Relaxed structures from a DFT study of these cases:
- Ru on Al's site in CuAl (C2/m)
- Ru on Cu's site in CuAl (C2/m)

They can include metastable forms and reference structures, such as a clean host or a free molecule. Learned potentials proposed many of the starting structures, and made any amorphous part.

A periodic cell (Al120Cu119Ru), relaxed in r2SCAN:
240
Lattice="-8.0556 -12.1939 -5.623 -8.0556 12.1939 -5.623 15.8991 0 -5.6252" pbc="T T T"
Cu -2.496 0 -15.589
Al -0.16 0 -14.357
Al -2.177 -2.031 -14.073
Al -2.177 2.031 -14.073
Al 1.826 -2.029 -13.829
Al -4.198 0 -13.841
Al 1.826 2.029 -13.829
Cu 5.692 -8.14 -12.596
Cu -0.294 -6.091 -12.603
Cu 5.705 -4.068 -12.595
Cu -0.286 -2.026 -12.616
Cu -6.28 0 -12.598
Cu -1.927 0 -12.55
Cu 5.709 0 -12.59
Cu -0.286 2.026 -12.616
Cu 5.705 4.068 -12.595
Cu -0.294 6.091 -12.603
Cu 5.692 8.14 -12.596
Cu 4.051 -6.099 -12.534
Cu -1.937 -4.062 -12.533
Cu -7.918 -2.035 -12.532
Cu 4.071 -2.038 -12.511
Cu -7.918 2.035 -12.532
Cu 4.071 2.038 -12.511
Cu -1.937 4.062 -12.533
Cu 4.051 6.099 -12.534
Al 6.399 -10.194 -11.296
Al 0.393 -8.123 -11.273
Al 6.385 -6.098 -11.275
Cu -4.131 -4.063 -11.254
Al 0.401 -4.06 -11.28
Al -5.584 -2.034 -11.275
Al 6.397 -2.036 -11.264
Al -11.548 0 -11.265
Cu -4.129 0 -11.253
Al 0.409 0 -11.294
Al -5.584 2.034 -11.275
Al 6.397 2.036 -11.264
Cu -4.131 4.063 -11.254
Al 0.401 4.06 -11.28
Al 6.385 6.098 -11.275
Al 0.393 8.123 -11.273
Al 6.399 10.194 -11.296
Al 3.295 -8.126 -11.226
Al -2.683 -6.095 -11.223
Cu 1.851 -6.094 -11.249
Al 3.305 -4.066 -11.227
Cu -10.105 -2.037 -11.246
Al -2.676 -2.031 -11.226
Cu 1.858 -2.032 -11.241
Al -8.665 0 -11.223
Al 3.309 0 -11.218
Cu -10.105 2.037 -11.246
Al -2.676 2.031 -11.226
Cu 1.858 2.032 -11.241
Al 3.305 4.066 -11.227
Al -2.683 6.095 -11.223
Cu 1.851 6.094 -11.249
Al 3.295 8.126 -11.226
Cu 5.647 -8.143 -9.978
Cu -0.342 -6.09 -9.966
Cu -6.325 -4.069 -9.963
Cu 5.643 -4.065 -9.964
Cu -12.292 -2.044 -9.96
Cu -0.338 -2.029 -9.978
Cu -6.323 0 -9.966
Cu 5.644 0 -9.96
Cu -12.292 2.044 -9.96
Cu -0.338 2.029 -9.978
Cu -6.325 4.069 -9.963
Cu 5.643 4.065 -9.964
Cu -0.342 6.09 -9.966
Cu 5.647 8.143 -9.978
Cu 3.981 -10.148 -9.902
Cu -1.987 -8.122 -9.898
Cu 4.001 -6.099 -9.901
Cu -1.987 -4.063 -9.897
Cu -7.968 -2.035 -9.896
Cu 3.998 -2.035 -9.888
Cu -13.887 0 -9.867
Cu -1.982 0 -9.909
Cu -7.968 2.035 -9.896
Cu 3.998 2.035 -9.888
Cu -1.987 4.063 -9.897
Cu 4.001 6.099 -9.901
Cu -1.987 8.122 -9.898
Cu 3.981 10.148 -9.902
Al 1.905 -10.156 -8.654
Al 7.901 -8.144 -8.658
Al 1.91 -6.094 -8.653
Al -4.076 -4.066 -8.654
Al 7.896 -4.069 -8.651
Al -4.072 0 -8.657
Al -4.076 4.066 -8.654
Al 7.896 4.069 -8.651
Al 1.91 6.094 -8.653
Al 7.901 8.144 -8.658
Al 1.905 10.156 -8.654
Al -4.074 -8.128 -8.644
Al -10.065 -6.104 -8.649
Al -10.057 -2.038 -8.647
Al 1.906 -2.032 -8.644
Al 7.894 0 -8.649
Al -10.057 2.038 -8.647
Al 1.906 2.032 -8.644
Al -10.065 6.104 -8.649
Al -4.074 8.128 -8.644
Al -0.106 -8.124 -8.436
Al -6.095 -6.104 -8.43
Al 5.883 -6.104 -8.442
Al -12.076 -4.064 -8.431
Al -0.106 -4.057 -8.436
Al 11.864 -4.064 -8.44
Al -6.09 -2.034 -8.439
Al 5.878 -2.034 -8.432
Al -12.06 0 -8.417
Al -0.106 0 -8.436
Al -6.09 2.034 -8.439
Al 5.878 2.034 -8.432
Al -12.076 4.064 -8.431
Al -0.106 4.057 -8.436
Al 11.864 4.064 -8.44
Al -6.095 6.104 -8.43
Al 5.883 6.104 -8.442
Al -0.106 8.124 -8.436
Al -2.117 -10.156 -8.217
Al -8.114 -8.144 -8.213
Al 3.862 -8.128 -8.228
Al -2.122 -6.094 -8.219
Al 9.853 -6.104 -8.223
Al -8.109 -4.069 -8.22
Al 3.864 -4.066 -8.217
Al -2.118 -2.032 -8.227
Al 9.845 -2.038 -8.225
Al -8.106 0 -8.222
Al 3.86 0 -8.215
Al -2.118 2.032 -8.227
Al 9.845 2.038 -8.225
Al -8.109 4.069 -8.22
Al 3.864 4.066 -8.217
Al -2.122 6.094 -8.219
Al 9.853 6.104 -8.223
Al -8.114 8.144 -8.213
Al 3.862 8.128 -8.228
Al -2.117 10.156 -8.217
Cu -4.194 -10.148 -6.969
Cu 1.774 -8.122 -6.973
Cu -4.213 -6.099 -6.971
Cu 1.775 -4.063 -6.975
Cu -4.21 -2.035 -6.983
Cu 7.756 -2.035 -6.975
Cu 1.77 0 -6.962
Cu 13.675 0 -7.004
Cu -4.21 2.035 -6.983
Cu 7.756 2.035 -6.975
Cu 1.775 4.063 -6.975
Cu -4.213 6.099 -6.971
Cu 1.774 8.122 -6.973
Cu -4.194 10.148 -6.969
Cu -5.86 -8.143 -6.893
Cu 0.13 -6.09 -6.905
Cu -5.855 -4.065 -6.907
Cu 6.113 -4.069 -6.908
Cu 0.126 -2.029 -6.893
Cu 12.079 -2.044 -6.911
Cu -5.856 0 -6.911
Cu 6.111 0 -6.905
Cu 0.126 2.029 -6.893
Cu 12.079 2.044 -6.911
Cu -5.855 4.065 -6.907
Cu 6.113 4.069 -6.908
Cu 0.13 6.09 -6.905
Cu -5.86 8.143 -6.893
Al -3.521 0 -5.653
Al -6.611 -10.194 -5.575
Cu -8.056 -8.113 -5.623
Al -3.507 -8.126 -5.645
Al -0.605 -8.123 -5.599
Al -6.597 -6.098 -5.596
Cu -2.063 -6.094 -5.622
Al 2.471 -6.095 -5.649
Cu -8.056 -4.075 -5.623
Al -3.517 -4.066 -5.645
Al -0.614 -4.06 -5.591
Cu 3.919 -4.063 -5.617
Al -6.61 -2.036 -5.607
Cu -2.07 -2.032 -5.63
Al 2.464 -2.031 -5.645
Al 5.372 -2.034 -5.597
Cu 9.892 -2.037 -5.625
Cu -8.056 0 -5.623
Al -0.621 0 -5.577
Cu 3.917 0 -5.618
Al 8.453 0 -5.649
Al 11.336 0 -5.606
Al -6.61 2.036 -5.607
Cu -2.07 2.032 -5.63
Al 2.464 2.031 -5.645
Al 5.372 2.034 -5.597
Cu 9.892 2.037 -5.625
Cu -8.056 4.075 -5.623
Al -3.517 4.066 -5.645
Al -0.614 4.06 -5.591
Cu 3.919 4.063 -5.617
Al -6.597 6.098 -5.596
Cu -2.063 6.094 -5.622
Al 2.471 6.095 -5.649
Cu -8.056 8.113 -5.623
Al -3.507 8.126 -5.645
Al -0.605 8.123 -5.599
Al -6.611 10.194 -5.575
Cu -4.283 -2.038 -4.36
Cu -4.283 2.038 -4.36
Cu -5.905 -8.14 -4.275
Cu -4.263 -6.099 -4.338
Cu 0.082 -6.091 -4.269
Cu -5.917 -4.068 -4.276
Cu 1.725 -4.062 -4.338
Cu 0.074 -2.026 -4.255
Cu 7.706 -2.035 -4.34
Cu -5.921 0 -4.282
Cu 1.714 0 -4.321
Cu 6.068 0 -4.274
Cu 0.074 2.026 -4.255
Cu 7.706 2.035 -4.34
Cu -5.917 4.068 -4.276
Cu 1.725 4.062 -4.338
Cu -4.263 6.099 -4.338
Cu 0.082 6.091 -4.269
Cu -5.905 8.14 -4.275
Al -2.038 -2.029 -3.042
Al 3.986 0 -3.031
Al -2.038 2.029 -3.042
Al 1.965 -2.031 -2.798
Al -4.051 0 -2.829
Al 7.95 0 -2.813
Al 1.965 2.031 -2.798
Al -0.053 0 -2.514
Cu 2.284 0 -1.283
Ru 0 0 0

A periodic cell (Al120Cu119Ru), relaxed in r2SCAN:
240
Lattice="-8.0556 -12.1939 -5.623 -8.0556 12.1939 -5.623 15.8991 0 -5.6252" pbc="T T T"
Cu -2.404 0 -15.583
Al -0.158 0 -14.272
Al 3.811 -4.064 -14.061
Al -2.172 -2.036 -14.052
Al -2.172 2.036 -14.052
Al 3.811 4.064 -14.061
Al 1.797 -2.031 -13.846
Al -4.19 0 -13.84
Al 1.797 2.031 -13.846
Cu 5.705 -8.119 -12.59
Cu -0.291 -6.098 -12.595
Cu 5.69 -4.07 -12.6
Cu -0.291 -2.033 -12.596
Cu -6.28 0 -12.602
Cu 5.683 0 -12.61
Cu -0.291 2.033 -12.596
Cu 5.69 4.07 -12.6
Cu -0.291 6.098 -12.595
Cu 5.705 8.119 -12.59
Cu 4.05 -6.097 -12.527
Cu -1.937 -4.064 -12.522
Cu -7.926 -2.031 -12.542
Cu 4.041 -2.034 -12.533
Cu -1.941 0 -12.525
Cu -7.926 2.031 -12.542
Cu 4.041 2.034 -12.533
Cu -1.937 4.064 -12.522
Cu 4.05 6.097 -12.527
Al 6.402 -10.157 -11.263
Al 0.407 -8.129 -11.27
Al 6.397 -6.091 -11.269
Al 0.4 -4.065 -11.268
Cu -10.124 -2.032 -11.257
Al -5.591 -2.03 -11.264
Al 6.363 -2.038 -11.28
Al -11.573 0 -11.278
Al 0.398 0 -11.265
Cu -10.124 2.032 -11.257
Al -5.591 2.03 -11.264
Al 6.363 2.038 -11.28
Al 0.4 4.065 -11.268
Al 6.397 6.091 -11.269
Al 0.407 8.129 -11.27
Al 6.402 10.157 -11.263
Al 3.305 -8.128 -11.21
Al -2.683 -6.095 -11.219
Cu 1.853 -6.095 -11.245
Cu -4.135 -4.064 -11.247
Al 3.307 -4.065 -11.221
Cu 7.841 -4.053 -11.243
Al -2.686 -2.032 -11.216
Cu 1.848 -2.034 -11.247
Al -8.665 0 -11.227
Cu -4.138 0 -11.238
Al 3.298 0 -11.224
Al -2.686 2.032 -11.216
Cu 1.848 2.034 -11.247
Cu -4.135 4.064 -11.247
Al 3.307 4.065 -11.221
Cu 7.841 4.053 -11.243
Al -2.683 6.095 -11.219
Cu 1.853 6.095 -11.245
Al 3.305 8.128 -11.21
Cu 5.648 -8.126 -9.966
Cu -0.343 -6.097 -9.962
Cu -6.333 -4.064 -9.962
Cu 5.642 -4.071 -9.96
Cu -12.321 -2.031 -9.969
Cu -0.345 -2.033 -9.959
Cu 5.616 0 -9.972
Cu -12.321 2.031 -9.969
Cu -0.345 2.033 -9.959
Cu -6.333 4.064 -9.962
Cu 5.642 4.071 -9.96
Cu -0.343 6.097 -9.962
Cu 5.648 8.126 -9.966
Cu 4.004 -10.159 -9.885
Cu -1.984 -8.132 -9.904
Cu 4 -6.098 -9.894
Cu -1.993 -4.063 -9.888
Cu -7.982 -2.036 -9.907
Cu 3.991 -2.037 -9.895
Cu -13.968 0 -9.898
Cu -6.329 0 -9.948
Cu -1.987 0 -9.893
Cu -7.982 2.036 -9.907
Cu 3.991 2.037 -9.895
Cu -1.993 4.063 -9.888
Cu 4 6.098 -9.894
Cu -1.984 8.132 -9.904
Cu 4.004 10.159 -9.885
Al 1.912 -10.161 -8.66
Al -4.074 -8.126 -8.654
Al -10.074 -2.041 -8.657
Al 7.908 0 -8.718
Al -10.074 2.041 -8.657
Al -4.074 8.126 -8.654
Al 1.912 10.161 -8.66
Al 7.897 -8.131 -8.65
Al -10.068 -6.099 -8.649
Al 1.911 -6.099 -8.65
Al -4.085 -4.07 -8.649
Al 7.912 -4.049 -8.645
Al 1.905 -2.032 -8.649
Al -4.069 0 -8.648
Al 1.905 2.032 -8.649
Al 7.912 4.049 -8.645
Al -4.085 4.07 -8.649
Al -10.068 6.099 -8.649
Al 1.911 6.099 -8.65
Al 7.897 8.131 -8.65
Al 5.896 -2.03 -8.45
Al 5.896 2.03 -8.45
Al -0.105 -8.127 -8.437
Al -6.097 -6.092 -8.431
Al 5.884 -6.096 -8.433
Al -0.106 -4.065 -8.433
Al 11.86 -4.064 -8.418
Al -6.11 -2.043 -8.43
Al -12.087 0 -8.442
Al -0.111 0 -8.428
Al 11.87 0 -8.394
Al -6.11 2.043 -8.43
Al -0.106 4.065 -8.433
Al 11.86 4.064 -8.418
Al -6.097 6.092 -8.431
Al 5.884 6.096 -8.433
Al -0.105 8.127 -8.437
Al 9.847 -1.95 -8.27
Al 9.847 1.95 -8.27
Al -2.123 -10.161 -8.229
Al -8.11 -8.129 -8.221
Al 3.868 -8.128 -8.216
Al -2.123 -6.098 -8.218
Al 9.853 -6.104 -8.221
Al -8.116 -4.065 -8.215
Al 3.864 -4.061 -8.218
Al -2.128 -2.031 -8.212
Al -8.136 0 -8.246
Al 3.864 0 -8.217
Al -2.128 2.031 -8.212
Al -8.116 4.065 -8.215
Al 3.864 4.061 -8.218
Al -2.123 6.098 -8.218
Al 9.853 6.104 -8.221
Al -8.11 8.129 -8.221
Al 3.868 8.128 -8.216
Al -2.123 10.161 -8.229
Cu -4.209 -10.162 -6.98
Cu 1.775 -8.132 -6.972
Cu -4.214 -6.098 -6.973
Cu 1.775 -4.067 -6.971
Cu -4.222 -2.03 -6.958
Cu 7.758 -2.048 -6.964
Cu -5.886 0 -6.976
Cu 1.776 0 -6.972
Cu 13.762 0 -6.972
Cu -4.222 2.03 -6.958
Cu 7.758 2.048 -6.964
Cu 1.775 4.067 -6.971
Cu -4.214 6.098 -6.973
Cu 1.775 8.132 -6.972
Cu -4.209 10.162 -6.98
Cu -5.859 -8.13 -6.911
Cu 0.128 -6.099 -6.908
Cu -5.861 -4.052 -6.89
Cu 6.113 -4.07 -6.912
Cu 0.131 -2.031 -6.902
Cu 12.133 -2.046 -6.882
Cu 6.137 0 -6.933
Cu 0.131 2.031 -6.902
Cu 12.133 2.046 -6.882
Cu -5.861 4.052 -6.89
Cu 6.113 4.07 -6.912
Cu 0.128 6.099 -6.908
Cu -5.859 8.13 -6.911
Al -3.518 -8.132 -5.65
Al 2.475 -2.033 -5.651
Cu -8.113 0 -5.679
Al 8.462 0 -5.673
Al 2.475 2.033 -5.651
Al -3.518 8.132 -5.65
Al -6.601 -10.161 -5.604
Cu -8.05 -8.126 -5.62
Al -0.616 -8.129 -5.608
Al -6.605 -6.098 -5.602
Cu -2.066 -6.096 -5.621
Al 2.469 -6.099 -5.646
Al -3.511 -4.073 -5.649
Al -0.607 -4.068 -5.596
Cu 3.922 -4.068 -5.624
Al -6.614 -2.016 -5.551
Cu -2.055 -2.03 -5.63
Al 5.377 -2.032 -5.615
Cu 9.917 -2.029 -5.648
Al -3.567 0 -5.605
Al -0.626 0 -5.59
Cu 3.928 0 -5.63
Al 11.376 0 -5.584
Al -6.614 2.016 -5.551
Cu -2.055 2.03 -5.63
Al 5.377 2.032 -5.615
Cu 9.917 2.029 -5.648
Al -3.511 4.073 -5.649
Al -0.607 4.068 -5.596
Cu 3.922 4.068 -5.624
Al -6.605 6.098 -5.602
Cu -2.066 6.096 -5.621
Al 2.469 6.099 -5.646
Cu -8.05 8.126 -5.62
Al -0.616 8.129 -5.608
Al -6.601 10.161 -5.604
Cu -5.911 -8.131 -4.274
Cu -4.26 -6.107 -4.339
Cu 0.081 -6.102 -4.273
Cu -5.904 -4.092 -4.273
Cu 1.733 -4.068 -4.338
Cu -4.193 -2.098 -4.322
Cu 0.09 -2.034 -4.275
Cu 7.72 -2.032 -4.341
Ru -5.862 0 -4.297
Cu 1.728 0 -4.345
Cu 6.074 0 -4.289
Cu 0.09 2.034 -4.275
Cu 7.72 2.032 -4.341
Cu -4.193 2.098 -4.322
Cu -5.904 4.092 -4.273
Cu 1.733 4.068 -4.338
Cu -4.26 6.107 -4.339
Cu 0.081 6.102 -4.273
Cu -5.911 8.131 -4.274
Al -1.992 -2.046 -3.015
Al 3.982 0 -3.035
Al -1.992 2.046 -3.015
Al 1.968 -2.032 -2.816
Al 7.955 0 -2.824
Al 1.968 2.032 -2.816
Al -0.051 0 -2.599
Cu 2.198 0 -1.288
Cu 0.003 0 0

A periodic cell (Al120Cu119Ru), relaxed in r2SCAN:
240
Lattice="-8.0556 -12.1939 -5.623 -8.0556 12.1939 -5.623 15.8991 0 -5.6252" pbc="T T T"
Cu -2.406 0 -15.598
Al -0.158 0.001 -14.276
Al -2.166 -2.032 -14.067
Al -2.18 2.03 -14.056
Al -4.189 -0.002 -13.852
Al 1.799 -2.032 -13.846
Al 1.801 2.031 -13.844
Cu 5.701 -8.118 -12.599
Cu -0.29 -6.099 -12.601
Cu 5.698 -4.061 -12.598
Cu -0.29 -2.032 -12.598
Cu -6.281 0.002 -12.591
Cu 5.698 -0.004 -12.598
Cu -0.29 2.034 -12.601
Cu 5.701 4.053 -12.599
Cu -0.299 6.09 -12.597
Cu 5.743 8.059 -12.609
Cu 4.052 -6.092 -12.527
Cu -1.935 -4.065 -12.522
Cu -7.93 -2.032 -12.533
Cu 4.051 -2.032 -12.529
Cu -1.935 0 -12.522
Cu -7.925 2.033 -12.534
Cu 4.052 2.028 -12.527
Cu -1.941 4.059 -12.533
Cu 4.053 6.065 -12.533
Al 6.399 -10.152 -11.265
Al 0.405 -8.133 -11.272
Al 6.392 -6.095 -11.275
Cu -4.133 -4.064 -11.252
Al 0.401 -4.065 -11.268
Al -5.586 -2.032 -11.268
Al 6.396 -2.032 -11.272
Al -11.571 0.001 -11.27
Cu -4.133 -0.001 -11.252
Al 0.401 0.001 -11.268
Al -5.587 2.032 -11.27
Al 6.392 2.03 -11.275
Al 0.405 4.068 -11.272
Cu 1.855 6.114 -11.253
Al 6.399 6.087 -11.265
Al 0.372 8.124 -11.27
Al 3.309 8.157 -11.266
Al 6.318 10.162 -11.33
Al 3.301 -8.128 -11.218
Al -2.681 -6.095 -11.219
Cu 1.853 -6.096 -11.248
Al 3.303 -4.064 -11.223
Cu -10.12 -2.032 -11.246
Al -2.682 -2.032 -11.227
Cu 1.851 -2.032 -11.247
Cu -16.105 -0.008 -11.241
Al -8.668 0.002 -11.219
Al 3.303 -0.001 -11.223
Cu -10.121 2.034 -11.248
Al -2.681 2.03 -11.219
Cu 1.853 2.031 -11.248
Cu -4.133 4.061 -11.25
Al 3.301 4.063 -11.218
Al -2.68 6.094 -11.225
Cu 5.646 -8.127 -9.965
Cu -0.341 -6.097 -9.966
Cu -6.325 -4.063 -9.956
Cu 5.647 -4.063 -9.963
Cu -12.318 -2.032 -9.966
Cu -0.345 -2.032 -9.961
Cu -6.325 -0.002 -9.956
Cu 5.647 -0.002 -9.963
Cu -12.317 2.032 -9.963
Cu -0.341 2.032 -9.966
Cu -6.325 4.062 -9.961
Cu 5.646 4.062 -9.965
Cu -0.342 6.091 -9.958
Cu 5.649 8.129 -9.975
Cu 4.003 -10.179 -9.912
Cu -1.987 -8.128 -9.898
Cu 4 -6.098 -9.898
Cu -1.991 -4.062 -9.89
Cu -7.975 -2.032 -9.899
Cu 3.996 -2.032 -9.899
Cu -13.965 -0.001 -9.895
Cu -1.991 -0.002 -9.89
Cu -7.977 2.034 -9.899
Cu 4 2.033 -9.898
Cu -1.987 4.063 -9.898
Cu 4.003 6.114 -9.912
Cu -1.989 8.125 -9.899
Cu 3.999 10.162 -9.894
Al 1.914 -10.161 -8.656
Al -4.074 -8.126 -8.651
Al 7.899 -8.133 -8.653
Al -10.067 -6.093 -8.651
Al 1.909 -6.096 -8.651
Al -10.067 -2.032 -8.652
Al -10.067 2.028 -8.651
Al 1.909 2.031 -8.651
Al -4.074 4.061 -8.651
Al 7.899 4.068 -8.653
Al 1.914 6.097 -8.656
Al -4.074 8.125 -8.651
Al 7.898 8.128 -8.653
Al -4.076 -4.064 -8.644
Al 7.91 -4.051 -8.644
Al 1.906 -2.032 -8.649
Al -4.076 -0.001 -8.644
Al 7.91 -0.013 -8.644
Al -10.058 6.095 -8.649
Al 1.916 10.162 -8.63
Al -0.107 -12.19 -8.433
Al -0.106 -8.126 -8.435
Al -6.093 -6.099 -8.438
Al 5.885 -6.097 -8.439
Al -12.084 -4.063 -8.435
Al -0.111 -4.066 -8.432
Al 11.843 -4.069 -8.402
Al -6.102 -2.032 -8.424
Al 5.873 -2.032 -8.438
Al -12.084 -0.002 -8.435
Al -0.111 0.001 -8.432
Al 11.843 0.005 -8.402
Al -6.093 2.034 -8.438
Al 5.885 2.032 -8.439
Al -12.081 4.054 -8.435
Al -0.106 4.062 -8.435
Al -6.091 6.098 -8.435
Al 5.876 6.099 -8.433
Al -0.107 8.126 -8.433
Al -2.124 -10.157 -8.22
Al -8.111 -8.13 -8.221
Al 3.864 -8.133 -8.224
Al -2.123 -6.096 -8.218
Al 9.85 -6.104 -8.219
Al -8.115 -4.069 -8.223
Al 3.859 -4.069 -8.223
Al -2.127 -2.032 -8.212
Al 9.867 -2.032 -8.169
Al -8.115 0.004 -8.223
Al 3.859 0.004 -8.223
Al -2.123 2.032 -8.218
Al 9.85 2.039 -8.219
Al -8.111 4.065 -8.221
Al 3.864 4.068 -8.224
Al -2.124 6.092 -8.22
Al 9.857 6.098 -8.221
Al -8.086 8.114 -8.222
Al 3.866 8.131 -8.229
Al -2.127 10.162 -8.219
Cu -4.209 -10.159 -6.973
Cu 1.777 -8.131 -6.976
Cu -4.214 -6.093 -6.968
Cu 1.772 -4.066 -6.975
Cu -4.218 -2.032 -6.958
Cu 7.739 -2.032 -6.972
Ru 12.095 -2.032 -6.999
Cu 1.772 0.001 -6.975
Cu 13.798 0.071 -6.986
Cu -4.214 2.029 -6.968
Cu 7.757 2.039 -6.974
Cu 1.777 4.066 -6.976
Cu -4.209 6.094 -6.973
Cu 1.775 8.127 -6.968
Cu -4.212 10.162 -6.972
Cu -5.857 -8.128 -6.91
Cu 0.127 -6.095 -6.905
Cu -5.867 -4.065 -6.916
Cu 6.103 -4.069 -6.915
Cu 0.125 -2.032 -6.9
Cu -5.867 0.001 -6.916
Cu 6.103 0.005 -6.915
Cu 0.127 2.03 -6.905
Cu 12.109 2.065 -6.91
Cu -5.857 4.064 -6.91
Cu 6.115 4.07 -6.91
Cu 0.13 6.096 -6.911
Cu -5.848 8.129 -6.902
Al 2.473 -6.101 -5.652
Al 2.472 -2.032 -5.655
Al 2.473 2.037 -5.652
Al -6.598 -10.162 -5.599
Cu -8.054 -8.132 -5.624
Al -3.519 -8.127 -5.647
Al -0.613 -8.13 -5.602
Al -6.607 -6.101 -5.607
Cu -2.068 -6.096 -5.62
Cu -8.057 -4.065 -5.625
Al -3.531 -4.062 -5.633
Al -0.619 -4.063 -5.584
Cu 3.919 -4.067 -5.624
Al -6.59 -2.032 -5.567
Cu -2.066 -2.032 -5.624
Al 5.373 -2.032 -5.601
Cu 9.851 -2.032 -5.559
Cu -8.057 0 -5.625
Al -3.531 -0.003 -5.633
Al -0.619 -0.001 -5.584
Cu 3.919 0.002 -5.624
Al 8.428 0.005 -5.647
Al 11.364 -0.028 -5.643
Al -6.607 2.037 -5.607
Cu -2.068 2.031 -5.62
Al 5.375 2.035 -5.602
Cu 9.91 2.015 -5.63
Cu -8.054 4.067 -5.624
Al -3.519 4.062 -5.647
Al -0.613 4.065 -5.602
Cu 3.923 4.068 -5.627
Al -6.598 6.098 -5.599
Cu -2.066 6.095 -5.625
Al 2.468 6.098 -5.647
Cu -8.049 8.137 -5.618
Al -3.515 8.128 -5.647
Al -0.613 8.128 -5.596
Al -6.614 10.162 -5.6
Cu -5.908 -8.127 -4.274
Cu -4.26 -6.096 -4.327
Cu 0.09 -6.106 -4.282
Cu -5.912 -4.082 -4.292
Cu 1.733 -4.066 -4.348
Cu -4.261 -2.032 -4.301
Cu 0.085 -2.032 -4.267
Cu 7.705 -2.032 -4.327
Cu -5.912 0.018 -4.292
Cu 1.733 0.001 -4.348
Cu 6.067 0.004 -4.276
Cu -4.26 2.031 -4.327
Cu 0.09 2.041 -4.282
Cu 7.714 2.038 -4.335
Cu -5.908 4.063 -4.274
Cu 1.731 4.067 -4.338
Cu -4.262 6.098 -4.34
Cu 0.079 6.095 -4.276
Cu -5.91 8.13 -4.272
Al -1.985 -2.032 -3.036
Al 3.982 0.004 -3.028
Al -2.002 2.034 -3.026
Al 1.968 -2.032 -2.813
Al 1.965 2.031 -2.812
Al -4.025 4.075 -2.812
Al -0.031 0.015 -2.599
Cu 2.208 0 -1.279
